Relaxed structures: CdInSbSe

In CdInSbSe, every Cd atom was replaced by Ca, Zn or Hg. Each began in the structure of CdInSbSe, and the atoms and the lattice relaxed within its symmetry.

CdInSbSe (R3m), relaxed in PBEsol (VASP):
{"group": "R3m", "cell": {"a": 4.486, "c": 21.728}, "sites": [["Cd", "3a", 0, 0, 0.9948], ["In", "3a", 0, 0, 0.5009], ["Sb", "3a", 0, 0, 0.1228], ["Se", "3a", 0, 0, 0.6229]]}

CdInSbSe (R3m), relaxed in rMS-RPBEl (VASP):
{"group": "R3m", "cell": {"a": 4.55, "c": 22.044}, "sites": [["Cd", "3a", 0, 0, 0.9958], ["In", "3a", 0, 0, 0.5005], ["Sb", "3a", 0, 0, 0.1231], ["Se", "3a", 0, 0, 0.622]]}

CdInSbSe (R3m), relaxed in WC (SIESTA):
{"group": "R3m", "cell": {"a": 4.505, "c": 21.792}, "sites": [["Cd", "3a", 0, 0, 0.0054], ["In", "3a", 0, 0, 0.4992], ["Sb", "3a", 0, 0, 0.8774], ["Se", "3a", 0, 0, 0.3766]]}

CaInSbSe (R3m), relaxed in rMS-RPBEl (VASP):
{"group": "R3m", "cell": {"a": 4.706, "c": 23.3}, "sites": [["Ca", "3a", 0, 0, 0.9908], ["In", "3a", 0, 0, 0.502], ["Sb", "3a", 0, 0, 0.1293], ["Se", "3a", 0, 0, 0.6193]]}

ZnInSbSe (R3m), relaxed in rMS-RPBEl (VASP):
{"group": "R3m", "cell": {"a": 4.417, "c": 21.29}, "sites": [["In", "3a", 0, 0, 0.5011], ["Sb", "3a", 0, 0, 0.1183], ["Se", "3a", 0, 0, 0.6267], ["Zn", "3a", 0, 0, 0.9953]]}

HgInSbSe (R3m), relaxed in rMS-RPBEl (VASP):
{"group": "R3m", "cell": {"a": 4.579, "c": 22.014}, "sites": [["Hg", "3a", 0, 0, 0.0018], ["In", "3a", 0, 0, 0.5], ["Sb", "3a", 0, 0, 0.877], ["Se", "3a", 0, 0, 0.3798]]}

HgInSbSe (R3m), relaxed in WC (SIESTA):
{"group": "R3m", "cell": {"a": 4.527, "c": 21.81}, "sites": [["Hg", "3a", 0, 0, 0.9958], ["In", "3a", 0, 0, 0.5007], ["Sb", "3a", 0, 0, 0.1227], ["Se", "3a", 0, 0, 0.6223]]}

HgInSbSe (R3m), held on the lattice of CdInSbSe, relaxed in PBEsol (VASP):
{"group": "R3m", "cell": {"a": 4.487, "c": 21.726}, "sites": [["Hg", "3a", 0, 0, 0.9969], ["In", "3a", 0, 0, 0.5006], ["Sb", "3a", 0, 0, 0.1227], ["Se", "3a", 0, 0, 0.6211]]}

HgInSbSe (R3m), held on the lattice of CdInSbSe, relaxed in rMS-RPBEl (VASP):
{"group": "R3m", "cell": {"a": 4.55, "c": 22.045}, "sites": [["Hg", "3a", 0, 0, 0.9983], ["In", "3a", 0, 0, 0.5002], ["Sb", "3a", 0, 0, 0.1228], ["Se", "3a", 0, 0, 0.6201]]}
